Relaxed structures: P63/mmc InSe(0001) on F-43m GaAs(111)B

4 cells of InSe(0001) on 4 of GaAs(111)B, with [1-210] along [10-1]; the film is strained by −0.8% and −0.8% in the plane and +0.6% along its normal. The learned potential PET-MAD placed the film on the substrate, for up to three pairs of terminations. DFT then relaxed up to 6 Å on each side of the interface, with the rest of the substrate held and the rest of the film rigid, and the same atoms of each slab alone.

The strained slab of P63/mmc InSe(0001) alone (24 In and 24 Se atoms), relaxed in r2SCAN+rVV10:
48
Lattice="7.9899 0 0 -3.9949 6.9194 0 0 0 35.84" pbc="T T F"
Se 2.025 1.168 6.731
Se 6.02 1.172 6.732
Se 0.025 4.629 6.731
Se 4.021 4.628 6.732
In 0.029 2.323 8.02
In 4.021 2.322 8.019
In -1.971 5.782 8.021
In 2.023 5.781 8.019
In 0.017 2.328 10.81
In 4.012 2.329 10.811
In -1.981 5.788 10.811
In 2.014 5.787 10.811
Se 2.015 1.175 12.093
Se 6.009 1.175 12.093
Se 0.017 4.634 12.093
Se 4.012 4.634 12.093
Se 0.01 2.33 15.239
Se 4.005 2.33 15.239
Se -1.988 5.79 15.239
Se 2.007 5.79 15.239
In 2.007 1.177 16.524
In 6.002 1.177 16.524
In 0.01 4.636 16.524
In 4.005 4.636 16.524
In 2.009 1.175 19.314
In 6.004 1.175 19.314
In 0.012 4.635 19.314
In 4.007 4.635 19.314
Se 0.012 2.328 20.599
Se 4.007 2.328 20.599
Se -1.986 5.788 20.599
Se 2.009 5.788 20.599
Se 2.013 1.178 23.744
Se 6.008 1.178 23.744
Se 0.016 4.638 23.744
Se 4.011 4.638 23.744
In 0.016 2.331 25.028
In 4.011 2.331 25.028
In -1.982 5.791 25.028
In 2.013 5.791 25.028
In 0.012 2.341 27.823
In 4.007 2.341 27.823
In -1.985 5.8 27.823
In 2.01 5.8 27.823
Se 2.011 1.187 29.109
Se 6.006 1.187 29.109
Se 0.014 4.647 29.109
Se 4.009 4.647 29.109

The interface (28 As, 28 Ga, 24 In and 24 Se atoms), relaxed in r2SCAN+rVV10:
104
Lattice="7.9899 0 0 -3.9949 6.9194 0 0 0 61.44" pbc="T T F"
As -2.003 5.761 6.87
Ga -2.003 3.704 8.428
Ga -3.782 6.794 8.436
Ga -0.223 6.79 8.438
As 5.984 1.148 8.957
Ga 1.994 3.463 9.311
As 1.994 1.129 9.576
As -0.03 4.619 9.576
As 4.017 4.624 9.58
Ga 5.992 1.155 11.674
Ga 1.997 1.166 11.998
Ga 0.011 4.606 11.998
Ga 3.985 4.607 12.001
As 0 2.307 12.732
As 3.995 2.307 12.732
As -1.998 5.766 12.732
As 1.998 5.766 12.732
Ga 0 2.307 15.178
Ga 3.995 2.307 15.178
Ga -1.998 5.766 15.178
Ga 1.998 5.766 15.178
As 0 0 15.994
As 3.995 0 15.994
As -1.997 3.46 15.994
As 1.997 3.46 15.994
Ga 0 0 18.44
Ga 3.995 0 18.44
Ga -1.997 3.46 18.44
Ga 1.997 3.46 18.44
As 1.998 1.153 19.256
As 5.992 1.153 19.256
As 0 4.613 19.256
As 3.995 4.613 19.256
Ga 1.998 1.153 21.702
Ga 5.992 1.153 21.702
Ga 0 4.613 21.702
Ga 3.995 4.613 21.702
As 0 2.307 22.518
As 3.995 2.307 22.518
As -1.998 5.766 22.518
As 1.998 5.766 22.518
Ga -0.007 2.284 24.961
Ga 3.988 2.309 24.986
Ga -2.018 5.776 24.962
Ga 2.011 5.78 24.961
As -1.969 3.478 25.788
As 1.954 3.482 25.783
As -0.004 6.883 25.787
As 3.992 6.919 25.752
Ga 3.985 0.526 28.17
Ga 2.444 3.198 28.16
Ga 5.528 3.199 28.17
Ga 3.99 6.918 28.181
As 1.922 1.126 29.248
As 6.053 1.114 29.248
As 3.977 4.686 29.247
Se -0.014 2.318 32.218
Se 3.981 2.307 32.216
Se -1.997 5.759 32.214
Se 1.974 5.761 32.218
In 3.983 0.007 33.503
In 1.992 3.455 33.503
In 5.974 3.455 33.503
In 3.986 6.917 33.481
In 3.982 -0.001 36.284
In 1.985 3.459 36.284
In 5.979 3.459 36.284
In 3.983 6.918 36.275
Se -0.014 2.307 37.563
Se 3.981 2.307 37.563
Se -2.012 5.767 37.563
Se 1.983 5.767 37.563
Se 3.973 0.002 40.709
Se 7.968 0.002 40.709
Se 1.976 3.462 40.709
Se 5.971 3.462 40.709
In -0.021 2.309 41.994
In 3.974 2.309 41.994
In -2.019 5.769 41.994
In 1.976 5.769 41.994
In -0.02 2.307 44.784
In 3.975 2.307 44.784
In -2.017 5.767 44.784
In 1.978 5.767 44.784
Se 3.975 0.001 46.069
Se 7.97 0.001 46.069
Se 1.978 3.46 46.069
Se 5.973 3.46 46.069
Se -0.016 2.31 49.214
Se 3.979 2.31 49.214
Se -2.013 5.77 49.214
Se 1.982 5.77 49.214
In 3.979 0.003 50.499
In 7.974 0.003 50.499
In 1.982 3.463 50.499
In 5.977 3.463 50.499
In 3.976 0.013 53.294
In 7.971 0.013 53.294
In 1.978 3.473 53.294
In 5.973 3.473 53.294
Se -0.017 2.319 54.579
Se 3.978 2.319 54.579
Se -2.015 5.779 54.579
Se 1.98 5.779 54.579
